Relaxed surfaces of GeSi5W4 (Pmma)

Miller indices refer to the conventional cell with roughly a = 4.6 Å, b = 4.6 Å, c = 13.5 Å. A slab's termination, or an adsorbate's site, needn't be the most stable one. Unless it was free, the lattice is the bulk crystal's, which may come from another functional.

A (001) slab (2 Ge, 10 Si and 8 W atoms), relaxed in r2SCAN:
20
Lattice="4.5386 0 0 0 4.5388 0 0 0 26.8358" pbc="T T F"
Ge 0 1.135 7.13
Si 2.269 3.404 7.636
W 2.269 1.135 8.752
W 0 3.404 8.754
Si 0 1.135 9.96
Si 2.269 3.404 10.059
Si 2.269 1.135 11.344
Si 0 3.404 11.34
W 0 1.135 12.592
W 2.269 3.404 12.584
W 0 3.404 14.244
W 2.269 1.135 14.251
Si 0 1.135 15.496
Si 2.269 3.404 15.492
Si 2.269 1.135 16.777
Si 0 3.404 16.876
W 0 1.135 18.082
W 2.269 3.404 18.084
Si 2.269 1.135 19.2
Ge 0 3.404 19.706
